Relaxed structures from a DFT study of Al on Ru's site at the I2 stacking fault on (0001) in Ru (P63/mmc)

They can include metastable forms and reference structures, such as a clean host or a free molecule. Learned potentials proposed many of the starting structures, and made any amorphous part.

A guest at one site (AlRu143), relaxed in r2SCAN:
144
Lattice="8.1128 -4.6839 0 0 9.3679 0 -1.3521 -0.7807 25.6536" pbc="T T T"
Ru 6.763 -3.903 2.086
Ru 2.705 -1.561 2.084
Ru 5.411 -1.561 2.089
Ru 1.353 0.781 2.1
Ru 4.057 0.782 2.086
Ru 6.762 0.782 2.089
Ru 0.001 3.123 2.084
Ru 2.706 3.122 2.086
Ru 5.409 3.123 2.087
Ru 1.354 5.466 2.089
Ru 4.058 5.465 2.089
Ru 0.002 7.809 2.086
Ru 4.061 -2.341 4.22
Ru 6.764 -2.34 4.23
Ru 0.003 0.002 4.22
Ru 2.708 0.002 4.221
Ru 5.413 0.002 4.219
Ru 1.356 2.345 4.221
Ru 4.059 2.343 4.231
Ru 6.763 2.342 4.22
Ru 0.003 4.687 4.22
Ru 2.708 4.687 4.219
Ru 5.41 4.685 4.22
Ru 1.356 7.028 4.23
Ru 6.761 -3.903 6.353
Ru 2.705 -1.561 6.352
Ru 5.413 -1.563 6.368
Ru 1.352 0.781 6.366
Ru 4.057 0.78 6.356
Ru 6.761 0.781 6.357
Ru 0 3.123 6.352
Ru 2.704 3.124 6.356
Ru 5.405 3.121 6.366
Ru 1.352 5.469 6.368
Ru 4.057 5.465 6.357
Ru 0.001 7.807 6.353
Ru 4.06 -2.341 8.467
Ru 6.771 -2.346 8.481
Ru 0.005 0.003 8.461
Ru 2.7 0.003 8.463
Ru 5.412 0 8.467
Ru 1.353 2.337 8.463
Ru 4.05 2.338 8.479
Ru 6.762 2.343 8.467
Ru 0.002 4.686 8.467
Ru 2.706 4.687 8.467
Ru 5.41 4.684 8.467
Ru 1.354 7.037 8.481
Ru 6.7 -3.919 10.614
Ru 2.733 -1.605 10.613
Ru 5.397 -1.564 10.604
Ru 4.099 0.764 10.614
Ru 6.751 0.776 10.598
Ru 5.402 3.119 10.604
Ru -0.024 3.169 10.613
Ru 2.711 3.168 10.614
Ru 1.344 5.456 10.604
Ru 4.048 5.459 10.598
Ru -0.044 7.762 10.614
Al 1.346 0.777 10.677
Ru 5.44 -3.107 12.84
Ru 4.05 -0.769 12.825
Ru 6.769 -0.799 12.838
Ru 5.395 1.575 12.838
Ru 1.359 3.892 12.825
Ru 4.062 3.885 12.838
Ru 6.782 3.916 12.827
Ru 0.029 6.265 12.84
Ru 2.693 6.262 12.838
Ru 1.359 -0.818 12.86
Ru -0.029 1.586 12.86
Ru 2.746 1.585 12.858
Ru 4.055 -2.343 14.971
Ru 6.759 -2.343 14.967
Ru 0 0 14.969
Ru 2.703 0 14.969
Ru 5.408 -0.001 14.972
Ru 1.351 2.341 14.969
Ru 4.054 2.341 14.967
Ru 6.759 2.34 14.972
Ru -0.002 4.684 14.971
Ru 2.703 4.684 14.972
Ru 5.406 4.683 14.972
Ru 1.351 7.025 14.967
Ru 5.407 -3.123 17.083
Ru 1.351 -0.779 17.087
Ru 4.055 -0.78 17.078
Ru 6.76 -0.779 17.083
Ru 0.001 1.56 17.087
Ru 2.702 1.56 17.088
Ru 5.41 1.561 17.083
Ru 1.352 3.902 17.078
Ru 4.056 3.904 17.083
Ru 6.762 3.904 17.077
Ru -0.001 6.244 17.083
Ru 2.705 6.244 17.083
Ru 4.054 -2.344 19.223
Ru 6.757 -2.344 19.218
Ru -0.005 -0.003 19.224
Ru 2.702 -0.002 19.222
Ru 5.405 -0.003 19.224
Ru 1.349 2.341 19.222
Ru 4.053 2.34 19.217
Ru 6.757 2.341 19.223
Ru -0.003 4.683 19.223
Ru 2.7 4.682 19.224
Ru 5.406 4.682 19.223
Ru 1.348 7.024 19.218
Ru 5.407 -3.123 21.357
Ru 1.351 -0.782 21.357
Ru 4.056 -0.782 21.352
Ru 6.759 -0.782 21.355
Ru -0.001 1.561 21.357
Ru 2.704 1.561 21.358
Ru 5.406 1.56 21.354
Ru 1.351 3.903 21.352
Ru 4.054 3.902 21.354
Ru 6.759 3.903 21.354
Ru -0.001 6.244 21.357
Ru 2.703 6.244 21.355
Ru 4.055 -2.343 23.485
Ru 6.758 -2.343 23.481
Ru -0.003 -0.002 23.486
Ru 2.703 -0.001 23.483
Ru 5.406 -0.001 23.487
Ru 1.35 2.341 23.483
Ru 4.055 2.341 23.482
Ru 6.759 2.341 23.483
Ru -0.001 4.683 23.485
Ru 2.702 4.682 23.487
Ru 5.406 4.683 23.483
Ru 1.35 7.024 23.481
Ru 5.411 -3.122 25.614
Ru -1.349 -0.779 25.608
Ru 1.354 -0.779 25.61
Ru 4.059 -0.779 25.612
Ru 6.762 -0.78 25.613
Ru 0.002 1.562 25.61
Ru 2.706 1.562 25.615
Ru 5.411 1.562 25.613
Ru 1.355 3.905 25.612
Ru 4.058 3.905 25.613
Ru 0.002 6.247 25.614
Ru 2.706 6.246 25.613

A guest at one site (AlRu143), relaxed in r2SCAN:
144
Lattice="8.1128 -4.6839 0 0 9.3679 0 -1.3521 -0.7807 25.6536" pbc="T T T"
Ru 6.761 -3.903 2.089
Ru 2.704 -1.559 2.095
Ru 5.41 -1.559 2.084
Ru 1.354 0.782 2.089
Ru 4.059 0.782 2.083
Ru 6.762 0.781 2.083
Ru 0.002 3.121 2.095
Ru 2.707 3.124 2.083
Ru 5.413 3.125 2.096
Ru 1.355 5.465 2.084
Ru 4.058 5.466 2.083
Ru 0.001 7.807 2.089
Ru 4.059 -2.339 4.226
Ru 6.764 -2.333 4.211
Ru 0.004 0.002 4.24
Ru 2.713 0 4.213
Ru 5.412 0.002 4.22
Ru 1.357 2.35 4.213
Ru 4.061 2.345 4.225
Ru 6.76 2.339 4.215
Ru 0.004 4.685 4.226
Ru 2.708 4.686 4.22
Ru 5.406 4.685 4.215
Ru 1.362 7.025 4.211
Ru 6.766 -3.905 6.329
Ru 1.351 0.78 6.331
Ru 0.001 7.812 6.329
Ru 2.701 -1.56 6.359
Ru 5.409 -1.56 6.359
Ru 4.057 0.781 6.359
Ru 6.761 0.781 6.36
Ru 0 3.119 6.359
Ru 2.705 3.123 6.359
Ru 5.413 3.125 6.36
Ru 1.354 5.464 6.359
Ru 4.057 5.465 6.36
Ru 4.059 -2.341 8.471
Ru 6.769 -2.329 8.474
Al 0.001 0.001 8.525
Ru 2.714 -0.011 8.474
Ru 5.411 0.001 8.474
Ru 4.057 2.343 8.47
Ru 6.75 2.344 8.475
Ru 1.347 2.356 8.474
Ru 0.003 4.686 8.471
Ru 2.706 4.685 8.474
Ru 5.405 4.674 8.475
Ru 1.367 7.027 8.474
Ru 2.689 -1.566 10.601
Ru 5.399 -1.577 10.605
Ru 4.039 0.786 10.605
Ru 6.765 0.779 10.606
Ru -0.012 3.111 10.601
Ru 2.7 3.104 10.605
Ru 5.402 3.119 10.602
Ru 1.334 5.464 10.605
Ru 4.057 5.469 10.606
Ru 6.713 -3.883 10.663
Ru 1.388 0.801 10.665
Ru -0.006 7.755 10.663
Ru 5.419 -3.123 12.818
Ru 1.35 -0.77 12.834
Ru 4.074 -0.775 12.845
Ru 6.764 -0.767 12.843
Ru 0.008 1.554 12.834
Ru 2.7 1.559 12.814
Ru 5.415 1.558 12.844
Ru 1.366 3.916 12.845
Ru 4.056 3.91 12.844
Ru 6.777 3.913 12.838
Ru 2.718 6.242 12.843
Ru 0.005 6.255 12.818
Ru 4.05 -2.341 14.974
Ru 6.755 -2.344 14.975
Ru -0.002 -0.001 14.975
Ru 2.704 0 14.973
Ru 5.406 -0.001 14.966
Ru 1.352 2.342 14.973
Ru 4.057 2.342 14.975
Ru 6.76 2.34 14.974
Ru -0.002 4.678 14.974
Ru 2.702 4.683 14.966
Ru 5.406 4.684 14.974
Ru 1.348 7.022 14.975
Ru 5.407 -3.122 17.081
Ru 1.352 -0.782 17.083
Ru 4.056 -0.781 17.089
Ru 6.759 -0.781 17.087
Ru -0.001 1.562 17.083
Ru 2.704 1.561 17.079
Ru 5.408 1.561 17.086
Ru 1.352 3.903 17.089
Ru 4.055 3.903 17.086
Ru 6.758 3.902 17.084
Ru 0 6.244 17.081
Ru 2.703 6.244 17.087
Ru 4.052 -2.343 19.221
Ru 6.757 -2.346 19.225
Ru -0.005 -0.003 19.22
Ru 2.7 -0.001 19.221
Ru 5.405 -0.003 19.215
Ru 1.349 2.339 19.221
Ru 4.054 2.341 19.224
Ru 6.758 2.341 19.224
Ru -0.003 4.681 19.221
Ru 2.7 4.682 19.215
Ru 5.406 4.682 19.224
Ru 1.347 7.025 19.225
Ru 5.406 -3.122 21.353
Ru 1.351 -0.781 21.354
Ru 4.055 -0.781 21.357
Ru 6.759 -0.782 21.355
Ru -0.001 1.561 21.354
Ru 2.703 1.561 21.352
Ru 5.407 1.559 21.355
Ru 1.351 3.903 21.357
Ru 4.054 3.902 21.355
Ru 6.76 3.903 21.362
Ru -0.001 6.243 21.353
Ru 2.702 6.244 21.355
Ru 4.054 -2.343 23.484
Ru 6.758 -2.344 23.486
Ru -0.002 -0.001 23.479
Ru 2.703 -0.001 23.484
Ru 5.407 -0.001 23.482
Ru 1.351 2.341 23.484
Ru 4.055 2.341 23.486
Ru 6.759 2.342 23.48
Ru -0.002 4.682 23.484
Ru 2.702 4.683 23.482
Ru 5.407 4.683 23.48
Ru 1.349 7.024 23.486
Ru 2.706 -3.121 25.612
Ru 5.412 -3.121 25.608
Ru -1.349 -0.779 25.623
Ru 1.353 -0.779 25.608
Ru 4.059 -0.779 25.614
Ru 0.002 1.561 25.608
Ru 2.708 1.563 25.61
Ru 5.411 1.564 25.608
Ru -1.35 3.904 25.612
Ru 1.355 3.905 25.614
Ru 4.06 3.904 25.608
Ru 0.003 6.247 25.608

A guest at one site (AlRu143), relaxed in r2SCAN:
144
Lattice="8.1128 -4.6839 0 0 9.3679 0 -1.3521 -0.7807 25.6536" pbc="T T T"
Ru 6.757 -3.899 2.081
Ru 2.705 -1.566 2.079
Ru 5.411 -1.561 2.09
Ru 1.354 0.782 2.104
Ru 4.064 0.785 2.08
Ru 6.762 0.782 2.085
Ru -0.004 3.126 2.079
Ru 2.712 3.127 2.08
Ru 5.409 3.123 2.088
Ru 1.354 5.466 2.09
Ru 4.058 5.465 2.085
Ru 0.002 7.802 2.081
Ru 4.062 -2.34 4.219
Ru 6.766 -2.339 4.224
Ru 0 0 4.192
Ru 2.71 0 4.191
Ru 5.412 0.001 4.22
Ru 1.355 2.347 4.191
Ru 4.06 2.344 4.225
Ru 6.762 2.345 4.219
Ru 0.005 4.687 4.219
Ru 2.707 4.687 4.22
Ru 5.412 4.684 4.219
Ru 1.357 7.029 4.224
Al 1.354 0.782 6.343
Ru 6.748 -3.893 6.361
Ru 2.702 -1.578 6.363
Ru 5.406 -1.561 6.362
Ru 4.068 0.791 6.361
Ru 6.761 0.781 6.363
Ru -0.015 3.129 6.363
Ru 2.719 3.128 6.361
Ru 5.41 3.124 6.364
Ru 1.352 5.462 6.362
Ru 4.057 5.465 6.363
Ru 0.003 7.79 6.361
Ru 4.061 -2.341 8.477
Ru 6.764 -2.341 8.474
Ru 0.005 0.003 8.5
Ru 2.698 0.005 8.503
Ru 5.411 -0.002 8.477
Ru 1.353 2.335 8.503
Ru 4.057 2.343 8.474
Ru 6.76 2.343 8.477
Ru 0.003 4.687 8.477
Ru 2.703 4.687 8.477
Ru 5.409 4.682 8.477
Ru 1.354 7.028 8.474
Ru 6.745 -3.92 10.618
Ru 2.709 -1.567 10.621
Ru 5.397 -1.563 10.602
Ru 1.34 0.774 10.586
Ru 4.059 0.762 10.618
Ru 6.749 0.774 10.611
Ru -0.003 3.13 10.621
Ru 2.69 3.134 10.618
Ru 5.404 3.12 10.607
Ru 1.345 5.455 10.602
Ru 4.045 5.458 10.611
Ru -0.022 7.802 10.618
Ru 5.422 -3.118 12.84
Ru 1.361 -0.787 12.846
Ru 4.06 -0.774 12.835
Ru 6.774 -0.779 12.839
Ru -0.001 1.572 12.846
Ru 2.723 1.572 12.848
Ru 5.41 1.566 12.837
Ru 1.36 3.903 12.835
Ru 4.061 3.903 12.837
Ru 6.774 3.911 12.835
Ru 0.01 6.255 12.84
Ru 2.712 6.256 12.839
Ru 4.055 -2.343 14.974
Ru 6.759 -2.343 14.971
Ru -0.001 0 14.973
Ru 2.702 -0.001 14.97
Ru 5.407 -0.001 14.975
Ru 1.35 2.341 14.97
Ru 4.056 2.341 14.972
Ru 6.759 2.34 14.973
Ru -0.002 4.683 14.974
Ru 2.703 4.684 14.975
Ru 5.406 4.683 14.973
Ru 1.35 7.025 14.971
Ru 5.408 -3.124 17.085
Ru 1.351 -0.78 17.085
Ru 4.056 -0.78 17.082
Ru 6.759 -0.78 17.083
Ru 0 1.56 17.085
Ru 2.703 1.561 17.085
Ru 5.409 1.56 17.083
Ru 1.352 3.903 17.082
Ru 4.055 3.904 17.083
Ru 6.761 3.903 17.082
Ru -0.002 6.245 17.085
Ru 2.704 6.244 17.083
Ru 4.054 -2.343 19.222
Ru 6.757 -2.343 19.22
Ru -0.004 -0.003 19.228
Ru 2.702 -0.002 19.221
Ru 5.404 -0.003 19.223
Ru 1.349 2.341 19.221
Ru 4.054 2.341 19.219
Ru 6.757 2.341 19.221
Ru -0.002 4.682 19.222
Ru 2.7 4.682 19.223
Ru 5.406 4.682 19.221
Ru 1.349 7.023 19.22
Ru 5.407 -3.123 21.355
Ru 1.351 -0.781 21.352
Ru 4.055 -0.781 21.355
Ru 6.759 -0.781 21.354
Ru -0.001 1.561 21.352
Ru 2.704 1.561 21.355
Ru 5.407 1.561 21.354
Ru 1.351 3.903 21.355
Ru 4.055 3.903 21.354
Ru 6.76 3.903 21.353
Ru -0.001 6.244 21.355
Ru 2.703 6.244 21.354
Ru 4.055 -2.343 23.483
Ru 6.758 -2.344 23.478
Ru -0.001 -0.001 23.494
Ru 2.701 0 23.479
Ru 5.407 -0.001 23.484
Ru 1.35 2.34 23.479
Ru 4.054 2.341 23.482
Ru 6.76 2.342 23.48
Ru -0.002 4.683 23.483
Ru 2.703 4.683 23.484
Ru 5.408 4.683 23.48
Ru 1.349 7.025 23.478
Ru 5.412 -3.122 25.617
Ru -1.35 -0.78 25.611
Ru 1.355 -0.78 25.612
Ru 4.059 -0.779 25.609
Ru 6.762 -0.778 25.609
Ru 0.002 1.564 25.612
Ru 2.705 1.562 25.617
Ru 5.411 1.562 25.609
Ru 1.355 3.905 25.609
Ru 4.058 3.905 25.609
Ru 0.003 6.248 25.617
Ru 2.707 6.245 25.609

A guest at one site (AlRu143), relaxed in r2SCAN:
144
Lattice="8.1128 -4.6839 0 0 9.3679 0 -1.3521 -0.7807 25.6536" pbc="T T T"
Ru 6.748 -3.892 2.089
Ru 2.703 -1.578 2.089
Ru 5.406 -1.559 2.089
Al 1.354 0.782 2.094
Ru 4.071 0.791 2.089
Ru 6.762 0.782 2.089
Ru -0.015 3.13 2.089
Ru 2.721 3.13 2.089
Ru 5.413 3.125 2.088
Ru 1.353 5.462 2.089
Ru 4.058 5.465 2.089
Ru 0.004 7.79 2.089
Ru 4.06 -2.339 4.226
Ru 6.766 -2.34 4.221
Ru 5.411 0.001 4.227
Ru 4.059 2.343 4.221
Ru 6.763 2.345 4.226
Ru 0.004 4.686 4.226
Ru 2.706 4.686 4.227
Ru 5.413 4.685 4.226
Ru 1.357 7.03 4.221
Ru 0 0 4.254
Ru 2.71 0 4.255
Ru 1.355 2.347 4.255
Ru 1.353 0.781 6.346
Ru 6.757 -3.9 6.37
Ru 2.704 -1.567 6.373
Ru 5.41 -1.562 6.359
Ru 4.061 0.784 6.371
Ru 6.761 0.781 6.367
Ru -0.005 3.125 6.373
Ru 2.71 3.125 6.371
Ru 5.408 3.122 6.361
Ru 1.352 5.467 6.359
Ru 4.057 5.465 6.367
Ru 0.001 7.802 6.37
Ru 4.059 -2.342 8.479
Ru 6.763 -2.341 8.471
Ru 0.002 0.001 8.475
Ru 2.705 0.002 8.477
Ru 5.411 0.001 8.479
Ru 1.354 2.342 8.477
Ru 4.058 2.343 8.471
Ru 6.762 2.343 8.479
Ru 0.001 4.686 8.479
Ru 2.706 4.685 8.479
Ru 5.41 4.685 8.479
Ru 1.354 7.028 8.471
Ru 6.755 -3.913 10.613
Ru 2.698 -1.566 10.615
Ru 5.398 -1.562 10.609
Ru 1.342 0.775 10.595
Ru 4.05 0.772 10.613
Ru 6.75 0.775 10.607
Ru -0.007 3.119 10.615
Ru 2.693 3.121 10.613
Ru 5.402 3.119 10.612
Ru 1.346 5.456 10.609
Ru 4.046 5.459 10.607
Ru -0.011 7.806 10.613
Ru 5.421 -3.118 12.841
Ru 1.364 -0.782 12.839
Ru 4.064 -0.778 12.832
Ru 6.772 -0.779 12.837
Ru 0.005 1.573 12.839
Ru 2.715 1.568 12.841
Ru 5.413 1.569 12.836
Ru 1.358 3.909 12.832
Ru 4.065 3.903 12.836
Ru 6.767 3.907 12.833
Ru 0.011 6.253 12.841
Ru 2.711 6.255 12.837
Ru 4.055 -2.343 14.97
Ru 6.76 -2.343 14.969
Ru -0.002 -0.001 14.973
Ru 2.703 0 14.97
Ru 5.406 -0.002 14.971
Ru 1.351 2.341 14.97
Ru 4.054 2.341 14.969
Ru 6.76 2.341 14.969
Ru -0.001 4.683 14.97
Ru 2.702 4.683 14.971
Ru 5.407 4.684 14.969
Ru 1.351 7.026 14.969
Ru 5.408 -3.123 17.083
Ru 1.351 -0.78 17.079
Ru 4.056 -0.781 17.081
Ru 6.759 -0.78 17.081
Ru 0 1.56 17.079
Ru 2.703 1.561 17.084
Ru 5.409 1.56 17.081
Ru 1.352 3.903 17.081
Ru 4.056 3.904 17.081
Ru 6.761 3.904 17.078
Ru -0.001 6.245 17.083
Ru 2.704 6.244 17.081
Ru 4.054 -2.344 19.219
Ru 6.757 -2.345 19.215
Ru -0.003 -0.002 19.235
Ru 2.7 -0.002 19.216
Ru 5.405 -0.002 19.221
Ru 1.349 2.339 19.216
Ru 4.052 2.34 19.217
Ru 6.758 2.342 19.216
Ru -0.003 4.683 19.219
Ru 2.701 4.682 19.221
Ru 5.407 4.682 19.216
Ru 1.347 7.024 19.215
Ru 4.057 -0.781 21.35
Ru 1.352 3.904 21.35
Ru 5.408 -3.124 21.36
Ru 1.352 -0.782 21.353
Ru 6.758 -0.78 21.35
Ru -0.001 1.562 21.353
Ru 2.702 1.56 21.36
Ru 5.407 1.559 21.35
Ru 4.054 3.903 21.35
Ru 6.759 3.902 21.354
Ru -0.002 6.245 21.36
Ru 2.703 6.243 21.35
Ru 4.055 -2.344 23.487
Ru 6.753 -2.341 23.473
Ru -0.002 -0.001 23.497
Ru 2.707 0.001 23.475
Ru 5.406 -0.002 23.482
Ru 1.355 2.344 23.475
Ru 4.053 2.34 23.486
Ru 6.759 2.335 23.475
Ru -0.002 4.684 23.487
Ru 2.702 4.683 23.482
Ru 5.402 4.686 23.475
Ru 1.35 7.019 23.473
Ru 2.708 -3.121 25.61
Ru 5.413 -3.122 25.615
Ru 1.355 -0.781 25.583
Ru 4.058 -0.781 25.61
Ru 0.001 1.563 25.583
Ru 2.705 1.562 25.615
Ru 5.409 1.563 25.61
Ru -1.349 3.905 25.61
Ru 1.353 3.905 25.61
Ru 4.058 3.903 25.61
Ru 6.761 3.904 25.583
Ru 0.003 6.249 25.615

A guest at one site (AlRu143), relaxed in r2SCAN:
144
Lattice="8.1128 -4.6839 0 0 9.3679 0 -1.3521 -0.7807 25.6536" pbc="T T T"
Ru 6.761 -3.901 2.122
Ru 2.704 -1.561 2.087
Ru 5.409 -1.562 2.092
Ru 1.355 0.783 2.12
Ru 4.057 0.784 2.092
Ru 6.764 0.781 2.092
Ru 0.001 3.122 2.087
Ru 2.708 3.122 2.092
Ru 5.41 3.124 2.086
Ru 1.352 5.465 2.092
Ru 4.058 5.467 2.092
Ru 0.002 7.806 2.122
Ru 4.058 -2.339 4.22
Ru 6.764 -2.334 4.234
Ru 0.003 0.002 4.207
Ru 2.713 -0.001 4.232
Ru 5.412 0.002 4.226
Ru 1.356 2.35 4.232
Ru 4.061 2.345 4.223
Ru 6.758 2.34 4.232
Ru 0.003 4.684 4.22
Ru 2.708 4.686 4.226
Ru 5.406 4.683 4.232
Ru 1.361 7.025 4.234
Ru 6.76 -3.903 6.364
Ru 2.704 -1.56 6.358
Ru 5.408 -1.559 6.366
Ru 1.352 0.781 6.364
Ru 4.058 0.78 6.366
Ru 6.76 0.78 6.367
Ru 0.001 3.122 6.358
Ru 2.705 3.124 6.366
Ru 5.41 3.124 6.358
Ru 1.354 5.463 6.366
Ru 4.055 5.464 6.367
Ru 0 7.806 6.364
Ru 4.056 -2.341 8.476
Ru 6.763 -2.341 8.479
Ru 0.001 0.001 8.466
Ru 2.705 0 8.479
Ru 5.41 0.001 8.475
Ru 1.353 2.342 8.479
Ru 4.059 2.344 8.476
Ru 6.762 2.344 8.478
Ru 0.001 4.683 8.476
Ru 2.706 4.685 8.475
Ru 5.411 4.684 8.478
Ru 1.354 7.027 8.479
Ru 6.749 -3.905 10.611
Ru 2.694 -1.566 10.607
Ru 5.4 -1.567 10.607
Ru 1.346 0.777 10.614
Ru 4.047 0.777 10.607
Ru 6.754 0.777 10.609
Ru -0.01 3.116 10.607
Ru 2.696 3.117 10.607
Ru 5.398 3.117 10.606
Ru 1.343 5.46 10.607
Ru 4.05 5.46 10.609
Ru -0.007 7.797 10.611
Ru 5.415 -3.117 12.834
Ru 1.36 -0.775 12.835
Ru 4.067 -0.774 12.839
Ru 6.768 -0.773 12.838
Ru 0.009 1.565 12.835
Ru 2.709 1.564 12.833
Ru 5.418 1.564 12.836
Ru 1.363 3.909 12.839
Ru 4.063 3.91 12.836
Ru 6.773 3.911 12.846
Ru 0.008 6.248 12.834
Ru 2.714 6.247 12.838
Ru 4.054 -2.342 14.969
Ru 6.759 -2.343 14.97
Ru -0.003 -0.002 14.967
Ru 2.703 -0.001 14.969
Ru 5.407 -0.001 14.969
Ru 1.351 2.341 14.969
Ru 4.056 2.342 14.97
Ru 6.759 2.342 14.966
Ru -0.001 4.682 14.969
Ru 2.703 4.683 14.969
Ru 5.408 4.683 14.966
Ru 1.351 7.025 14.97
Ru 5.409 -3.123 17.076
Ru 1.35 -0.781 17.077
Ru 4.056 -0.781 17.081
Ru 6.76 -0.782 17.081
Ru -0.001 1.56 17.077
Ru 2.705 1.562 17.08
Ru 5.408 1.562 17.078
Ru 1.352 3.903 17.081
Ru 4.057 3.903 17.078
Ru 6.761 3.903 17.094
Ru 0 6.245 17.076
Ru 2.702 6.245 17.081
Ru 4.053 -2.343 19.217
Ru 6.757 -2.346 19.226
Ru -0.003 -0.002 19.22
Ru 2.702 -0.002 19.216
Ru 5.405 -0.003 19.216
Ru 1.349 2.341 19.216
Ru 4.055 2.341 19.226
Ru 6.757 2.339 19.22
Ru -0.003 4.681 19.217
Ru 2.7 4.682 19.216
Ru 5.404 4.683 19.22
Ru 1.347 7.025 19.226
Ru 5.407 -3.117 21.345
Ru 1.356 -0.784 21.346
Ru -0.001 1.567 21.346
Ru 5.402 1.556 21.347
Ru 4.049 3.9 21.347
Ru 0.004 6.241 21.345
Ru 4.055 -0.781 21.35
Ru 6.76 -0.783 21.358
Ru 2.703 1.561 21.357
Ru 1.351 3.903 21.35
Ru 6.759 3.902 21.368
Ru 2.702 6.245 21.358
Ru 4.053 -2.343 23.481
Ru 6.758 -2.346 23.486
Ru -0.001 -0.001 23.453
Ru 2.702 0 23.481
Ru 5.407 -0.002 23.481
Ru 1.351 2.34 23.481
Ru 4.056 2.342 23.486
Ru 6.76 2.341 23.453
Ru -0.003 4.682 23.481
Ru 2.701 4.684 23.481
Ru 5.407 4.683 23.453
Ru 1.347 7.025 23.486
Ru 2.71 -3.122 25.613
Ru 5.413 -3.104 25.613
Ru 1.368 -0.79 25.613
Ru 4.058 -0.779 25.613
Ru 0 1.58 25.613
Ru 2.704 1.561 25.612
Ru 5.397 1.557 25.613
Ru -1.349 3.908 25.613
Ru 1.354 3.904 25.613
Ru 4.047 3.895 25.613
Al 6.762 3.904 25.619
Ru 0.018 6.24 25.613
